Relaxed point defects in SiB3 (Imma)

Each is one defect in a periodic cell, named by the atoms that it adds and removes. Nearby atoms may have rearranged, and its site needn't be the most stable one. Unless it was free, the lattice is the bulk crystal's, which may come from another functional.

One interstitial H atom (B96HSi32, charge +1), loosely relaxed in r2SCAN:
129
Lattice="8.3634 0 6.2053 -8.3634 0 6.2053 0 -12.5546 0" pbc="T T T"
B 0.006 -11.627 1.709
B 0.028 -7.21 1.721
B 0.018 -5.409 1.682
B 0.005 -0.88 1.679
B -1.458 -12.546 2.139
B 1.469 -12.544 2.135
B -1.447 -6.304 2.127
B 1.482 -6.296 2.147
Si -1.924 -3.146 2.703
Si 1.942 -3.143 2.703
B -0.923 -11.148 3.114
B 0.935 -11.149 3.115
Si -4.17 -10.619 3.094
B -0.915 -7.698 3.113
B 0.946 -7.689 3.126
B -0.918 -4.871 3.081
B 0.939 -4.864 3.09
Si -4.166 -4.344 3.118
Si 4.192 -4.332 3.114
Si -4.185 -1.972 3.127
Si 4.186 -1.954 3.115
B -0.919 -1.424 3.087
B 0.935 -1.42 3.084
Si -1.92 -9.421 3.505
Si 1.935 -9.426 3.513
B -1.454 -6.264 4.059
B 1.469 -6.257 4.073
B -1.454 -0.027 4.066
B 1.47 -0.028 4.064
B 0.009 -11.691 4.519
B 0.008 -7.154 4.522
B 0.005 -5.348 4.49
B 0.009 -0.942 4.491
B -4.17 -11.695 4.787
B 4.188 -11.682 4.784
B -4.17 -7.153 4.779
B 4.176 -7.136 4.775
B -4.171 -5.349 4.812
B 4.18 -5.335 4.812
B -4.169 -0.946 4.815
B 4.192 -0.942 4.814
B -5.633 -6.261 5.236
B -2.708 -6.264 5.234
B 2.721 -6.253 5.244
B 5.645 -6.244 5.228
B -5.633 -0.035 5.234
B -2.708 -0.03 5.242
B 2.723 -0.029 5.241
B 5.658 -0.044 5.248
Si 6.289 -9.179 5.67
Si -6.066 -9.417 5.763
Si -2.24 -9.424 5.805
Si 2.255 -9.42 5.814
B -5.099 -11.162 6.188
B 3.241 -11.156 6.204
B 5.053 -11.246 6.218
B -3.242 -11.149 6.192
Si -8.217 -10.632 6.21
Si 0.004 -10.618 6.219
Si -8.236 -8.209 6.24
Si -0.001 -8.231 6.219
B -5.092 -7.689 6.185
B -3.239 -7.696 6.184
B 3.259 -7.694 6.183
B 5.102 -7.661 6.172
B -5.098 -4.87 6.219
B -3.241 -4.869 6.216
B 3.26 -4.866 6.223
B 5.114 -4.86 6.218
Si 0.007 -4.341 6.187
Si -0.009 -1.958 6.186
B -5.1 -1.425 6.22
B -3.245 -1.421 6.224
B 3.255 -1.434 6.213
B 5.107 -1.442 6.222
Si 6.127 -3.151 6.606
Si -6.103 -3.146 6.606
Si -2.241 -3.147 6.604
Si 2.247 -3.149 6.606
H 5.833 -10.335 6.661
B -5.638 -12.546 7.168
B -2.713 -12.543 7.174
B -5.63 -6.299 7.17
B -2.706 -6.304 7.165
B 2.729 -6.304 7.17
B 5.654 -6.292 7.164
B 2.709 -0.011 7.165
B 5.637 -0.035 7.19
B 4.153 -11.668 7.624
B -4.177 -11.629 7.597
B -4.168 -7.216 7.589
B 4.196 -7.216 7.59
B -4.167 -5.411 7.622
B 4.191 -5.409 7.623
B -4.176 -0.879 7.626
B 4.169 -0.911 7.629
B 0.006 -11.638 7.912
B 0.01 -7.221 7.913
B 0.011 -5.417 7.885
B -0.002 -0.888 7.887
B -1.457 -12.547 8.347
B -1.453 -6.305 8.34
B 1.472 -6.31 8.342
B 1.462 -0.003 8.337
Si 1.937 -3.153 8.901
Si -1.926 -3.149 8.908
B -0.909 -11.163 9.321
B 0.944 -11.158 9.312
Si -4.188 -10.609 9.291
Si -4.203 -8.214 9.287
Si 4.195 -8.23 9.284
B -0.922 -7.701 9.315
B 0.936 -7.703 9.319
B -0.917 -4.873 9.287
B 0.937 -4.874 9.291
B -0.924 -1.427 9.297
B 0.931 -1.431 9.288
Si -1.94 -9.447 9.598
Si 1.945 -9.428 9.683
B -1.458 -6.262 10.266
B 1.473 -6.268 10.269
B -1.447 -0.029 10.281
B 1.477 -0.039 10.262
B 0.022 -11.696 10.72
B 0.007 -7.158 10.722
B 0.007 -5.354 10.696
B 0.013 -0.948 10.698
Si 0.02 -4.341 12.392
Si 0.011 -1.959 12.394

One interstitial H atom (B96HSi32, charge -1), loosely relaxed in r2SCAN:
129
Lattice="8.3634 0 6.2053 -8.3634 0 6.2053 0 -12.5546 0" pbc="T T T"
B -0.013 -11.617 1.716
B -0.007 -7.225 1.717
B -0.005 -5.419 1.686
B -0.012 -0.869 1.686
B -1.471 -12.53 2.145
B 1.45 -12.538 2.136
B -1.466 -6.31 2.143
B 1.456 -6.305 2.14
Si -1.935 -3.144 2.707
Si 1.922 -3.144 2.711
B -0.94 -11.137 3.134
B 0.915 -11.144 3.121
Si -4.152 -10.604 3.088
Si 4.156 -10.605 3.089
Si -4.16 -8.239 3.089
Si 4.15 -8.237 3.086
B -0.938 -7.708 3.13
B 0.918 -7.698 3.123
B -0.934 -4.874 3.088
B 0.925 -4.872 3.089
Si -4.173 -4.341 3.116
Si 4.185 -4.341 3.119
Si -4.188 -1.95 3.115
Si 4.172 -1.946 3.119
B -0.938 -1.415 3.09
B 0.92 -1.416 3.085
Si 1.918 -9.423 3.508
Si -1.944 -9.421 3.567
B -1.465 -6.264 4.075
B 1.46 -6.265 4.07
B -1.467 -0.023 4.077
B 1.458 -0.025 4.066
B -0.001 -11.69 4.53
B -0.002 -7.154 4.531
B -0.003 -5.349 4.494
B -0.004 -0.94 4.493
B -4.192 -11.699 4.779
B 4.182 -11.688 4.778
B 4.181 -7.153 4.779
B -4.193 -7.144 4.781
B -4.184 -5.343 4.817
B 4.183 -5.349 4.815
B -4.186 -0.946 4.815
B 4.182 -0.938 4.814
B -5.648 -6.251 5.239
B -2.726 -6.266 5.244
B 2.721 -6.264 5.242
B 5.647 -6.265 5.231
B -5.65 -0.036 5.236
B -2.729 -0.025 5.245
B 2.72 -0.022 5.239
B 5.644 -0.023 5.233
Si 6.118 -9.424 5.727
Si -6.123 -9.42 5.808
Si 2.259 -9.42 5.807
Si -2.276 -9.418 6.026
B -5.122 -11.155 6.182
B -3.288 -11.151 6.179
B 3.261 -11.144 6.186
B 5.117 -11.135 6.179
Si 0.033 -10.6 6.219
Si 8.336 -10.607 6.219
Si 0.028 -8.242 6.221
Si 8.33 -8.234 6.218
B -5.12 -7.689 6.186
B -3.286 -7.689 6.18
B 3.265 -7.7 6.188
B 5.12 -7.706 6.175
B -5.112 -4.866 6.223
B -3.253 -4.87 6.224
B 3.259 -4.873 6.222
B 5.117 -4.873 6.218
Si 0.008 -4.34 6.188
Si -0.005 -1.948 6.189
B -5.119 -1.423 6.22
B -3.259 -1.418 6.225
B 3.254 -1.416 6.219
B 5.113 -1.413 6.22
Si -6.121 -3.145 6.592
Si -2.254 -3.144 6.602
Si 2.259 -3.143 6.608
Si 6.112 -3.144 6.602
B -5.658 -12.544 7.167
B -2.731 -12.535 7.174
B 2.724 -12.537 7.168
B 5.644 -12.532 7.166
B -5.652 -6.296 7.17
B -2.726 -6.309 7.173
B 2.73 -6.305 7.172
B 5.65 -6.312 7.163
B -4.201 -11.631 7.595
B 4.186 -11.617 7.592
B -4.197 -7.211 7.597
B 4.193 -7.225 7.592
B -4.187 -5.409 7.626
B 4.191 -5.419 7.623
B -4.194 -0.878 7.625
B 4.183 -0.869 7.622
H -2.094 -9.423 7.757
B 0.012 -11.632 7.915
B 0.018 -7.21 7.915
B 0.01 -5.409 7.886
B 0.002 -0.879 7.886
B -1.459 -12.534 8.339
B 1.467 -12.547 8.342
B -1.452 -6.306 8.337
B 1.474 -6.298 8.345
Si -1.929 -3.143 8.908
Si 1.937 -3.144 8.909
B -0.898 -11.155 9.333
B 0.936 -11.153 9.327
B -0.896 -7.69 9.331
B 0.938 -7.687 9.329
B -0.925 -4.87 9.286
B 0.934 -4.864 9.291
B -0.93 -1.418 9.289
B 0.928 -1.423 9.288
Si -1.9 -9.415 9.489
Si 1.938 -9.422 9.7
B -1.456 -6.262 10.266
B 1.466 -6.252 10.275
B -1.458 -0.023 10.269
B 1.464 -0.038 10.272
B 0.009 -11.699 10.731
B 0.007 -7.143 10.731
B 0.002 -5.342 10.696
B 0.001 -0.946 10.696
Si 0.003 -4.341 12.397
Si -0.013 -1.946 12.397

One interstitial H atom (B96HSi32, atomic moments summing to 0.5 μB), relaxed in r2SCAN:
129
Lattice="8.3634 0 6.2053 -8.3634 0 6.2053 0 -12.5546 0" pbc="T T T"
Si -0.008 -10.611 0.01
B -0.014 -11.613 1.719
B -0.011 -7.23 1.719
B -0.007 -5.419 1.682
B -0.011 -0.869 1.682
B -1.469 -12.531 2.144
B 1.453 -12.538 2.134
B -1.467 -6.31 2.142
B 1.455 -6.306 2.136
Si -1.934 -3.143 2.702
Si 1.924 -3.145 2.697
B -0.935 -11.142 3.14
B 0.923 -11.147 3.121
Si -4.165 -10.611 3.091
Si 4.151 -10.618 3.087
Si 4.139 -8.225 3.087
B -0.935 -7.702 3.138
B 0.922 -7.694 3.123
B -0.933 -4.872 3.085
B 0.923 -4.87 3.084
Si -4.172 -4.338 3.117
Si 4.182 -4.334 3.119
Si -4.185 -1.951 3.116
Si 4.171 -1.954 3.119
B -0.934 -1.417 3.087
B 0.922 -1.418 3.082
Si 1.921 -9.422 3.508
Si -1.938 -9.421 3.575
B -1.465 -6.259 4.074
B 1.461 -6.259 4.067
B -1.464 -0.027 4.075
B 1.462 -0.03 4.064
B 0.005 -11.695 4.528
B 0.002 -7.148 4.529
B -0.002 -5.344 4.492
B -0.001 -0.943 4.492
B -4.188 -11.701 4.78
B 4.178 -11.695 4.778
B -4.19 -7.142 4.781
B 4.174 -7.148 4.779
B -4.185 -5.341 4.817
B 4.18 -5.344 4.816
B -4.183 -0.947 4.816
B 4.182 -0.943 4.815
B -5.648 -6.252 5.24
B -2.724 -6.26 5.243
B 2.717 -6.258 5.243
B 5.643 -6.261 5.232
B -5.647 -0.035 5.237
B -2.723 -0.03 5.245
B 2.718 -0.029 5.24
B 5.644 -0.029 5.233
Si 6.117 -9.422 5.732
Si -6.118 -9.42 5.806
Si 2.259 -9.42 5.799
Si -2.249 -9.421 6.021
B -5.118 -11.153 6.182
B -3.276 -11.162 6.181
B 3.257 -11.148 6.184
B 5.115 -11.141 6.169
Si 0.04 -10.618 6.22
Si 0.029 -8.225 6.22
Si 8.344 -8.232 6.216
B -5.118 -7.691 6.184
B -3.276 -7.68 6.18
B 3.256 -7.695 6.187
B 5.114 -7.701 6.167
B -5.113 -4.866 6.223
B -3.256 -4.866 6.225
B 3.258 -4.87 6.226
B 5.114 -4.871 6.22
Si 0.008 -4.334 6.188
Si -0.002 -1.954 6.188
B -5.115 -1.423 6.221
B -3.257 -1.421 6.226
B 3.256 -1.418 6.223
B 5.112 -1.416 6.222
Si -6.12 -3.144 6.608
Si -2.251 -3.145 6.606
Si 2.255 -3.143 6.609
Si 6.114 -3.145 6.604
B -5.654 -12.543 7.166
B -2.727 -12.541 7.174
B 2.724 -12.536 7.171
B 5.646 -12.533 7.165
B -5.652 -6.298 7.168
B -2.725 -6.303 7.172
B 2.726 -6.305 7.173
B 5.648 -6.311 7.163
B -4.195 -11.631 7.593
B 4.19 -11.613 7.588
B -4.193 -7.212 7.594
B 4.193 -7.23 7.589
B -4.187 -5.409 7.627
B 4.19 -5.419 7.625
B -4.191 -0.879 7.627
B 4.186 -0.869 7.625
H -2.092 -9.421 7.756
B 0.009 -11.631 7.919
B 0.011 -7.211 7.919
B 0.007 -5.408 7.885
B 0.003 -0.879 7.885
B -1.459 -12.539 8.34
B 1.468 -12.544 8.345
B -1.457 -6.302 8.338
B 1.47 -6.299 8.347
Si -1.933 -3.143 8.907
Si 1.936 -3.144 8.907
B -0.908 -11.162 9.333
B 0.934 -11.152 9.328
Si 4.188 -8.231 9.297
B -0.908 -7.681 9.332
B 0.934 -7.689 9.331
B -0.927 -4.867 9.286
B 0.93 -4.864 9.292
B -0.928 -1.422 9.288
B 0.929 -1.422 9.29
Si -1.935 -9.421 9.492
Si 1.934 -9.422 9.707
B -1.461 -6.258 10.268
B 1.463 -6.253 10.275
B -1.46 -0.028 10.269
B 1.464 -0.036 10.273
B 0.006 -11.7 10.732
B 0.004 -7.142 10.733
B -0.001 -5.341 10.696
B 0 -0.946 10.696
Si 0.001 -4.337 12.396
Si -0.012 -1.95 12.396
